Relaxed structures from a DFT study of Mn substituting for Co at the coincidence interface of Si-terminated CoSi2(111) with β-Si3N4(0001)

They can include metastable forms and reference structures, such as a clean host or a free molecule. Learned potentials proposed many of the starting structures, and made any amorphous part.

A slab (Co19MnN32Si64), relaxed in r2SCAN with the first 26 atoms held:
116
Lattice="7.5171 0 0 -3.7586 6.51 0 0 0 38.84" pbc="T T F"
Si 0.153 2.648 15.513
N -0.004 4.341 15.516
Si -1.548 5.051 15.513
Si 1.383 5.323 15.513
N 2.367 0.247 15.559
N 6.115 1.93 15.559
N 2.783 4.335 15.559
N 0.917 2.176 16.954
N -2.339 4.626 16.954
N 1.41 6.22 16.954
Si 2.268 1.125 17.071
Si 5.404 1.406 17.071
N 3.755 2.171 17.07
Si 3.593 3.981 17.071
Si 0.194 2.171 18.574
Si -1.982 5.254 18.574
Si 1.775 5.597 18.574
Si 3.755 2.171 18.934
Co 1.993 0.845 19.334
Co 5.784 1.308 19.334
Co 3.487 4.359 19.334
Co -0.004 4.341 19.508
Si 7.513 0.001 20.088
Si 3.926 0.006 20.184
Si 1.795 3.105 20.184
Si 5.544 3.401 20.184
N -0.004 4.34 6.497
N 2.316 0.265 6.725
N 6.125 1.878 6.724
N 2.824 4.369 6.724
Si -0.029 2.67 6.978
Si -1.438 5.198 6.978
Si 1.456 5.153 6.978
Si 2.369 1.163 8.145
Si 5.32 1.474 8.145
Si 3.575 3.875 8.145
N 3.755 2.171 8.187
N 1.012 2.252 8.244
N -2.32 4.505 8.244
N 1.297 6.265 8.244
N 2.315 0.241 9.673
N 6.146 1.888 9.673
Si 0.178 2.627 9.724
N -0.004 4.341 9.679
N 2.804 4.383 9.673
Si -1.578 5.04 9.724
Si 1.39 5.355 9.724
Si 2.382 1.146 11.144
Si 5.329 1.494 11.144
N 3.755 2.171 11.149
Si 3.554 3.872 11.144
N 0.991 2.162 11.165
N -2.388 4.568 11.165
N 1.386 6.292 11.165
N 2.36 0.224 12.619
N 6.138 1.936 12.619
Si 0.192 2.638 12.618
N -0.004 4.341 12.609
N 2.766 4.352 12.619
Si -1.576 5.023 12.618
Si 1.374 5.361 12.618
Si 2.376 1.156 14.087
Si 5.322 1.484 14.087
N 0.976 2.151 14.074
N 3.755 2.171 14.099
Si 3.566 3.872 14.087
N -2.389 4.587 14.074
N 1.403 6.284 14.074
Si 1.886 1.029 21.674
Si 5.674 1.128 21.672
Si 3.699 4.358 21.676
Si -0.005 4.343 21.767
Co 3.807 0.011 22.445
Co 1.858 3.205 22.444
Co 5.598 3.299 22.446
Co 3.752 6.509 22.444
Si -0.037 2.166 23.213
Si 3.754 2.171 23.227
Si 1.891 5.398 23.228
Si -1.87 5.453 23.228
Si 3.761 0.001 24.751
Si 1.871 3.246 24.753
Si 5.621 3.265 24.753
Si 3.75 6.5 24.753
Co -0.016 2.166 25.498
Co 3.751 2.169 25.536
Co -1.875 5.432 25.524
Co 1.868 5.417 25.524
Si 1.872 1.085 26.294
Si 5.627 1.077 26.293
Si -0.007 4.337 26.305
Si 3.755 4.345 26.297
Si -0.011 2.162 27.746
Si 3.75 2.172 27.826
Si -1.855 5.44 27.804
Si 1.84 5.435 27.803
Co 1.869 1.09 28.619
Co 5.63 1.086 28.62
Co -0.009 4.302 28.64
Co 3.753 4.377 28.612
Si 3.751 6.479 29.3
Si 3.749 0 29.387
Si 1.94 3.277 29.355
Si 5.56 3.274 29.356
Mn -0.009 2.115 30.176
Si 1.929 1.094 30.934
Si 5.571 1.091 30.935
Si -0.01 4.436 30.944
Si 3.75 4.43 30.933
Co -1.892 3.286 31.654
Co 1.875 3.288 31.653
Co 3.747 0.057 31.765
Si 3.749 2.256 32.319
Si -1.872 5.413 32.345
Si 1.852 5.415 32.345
Si -0.008 2.415 32.561
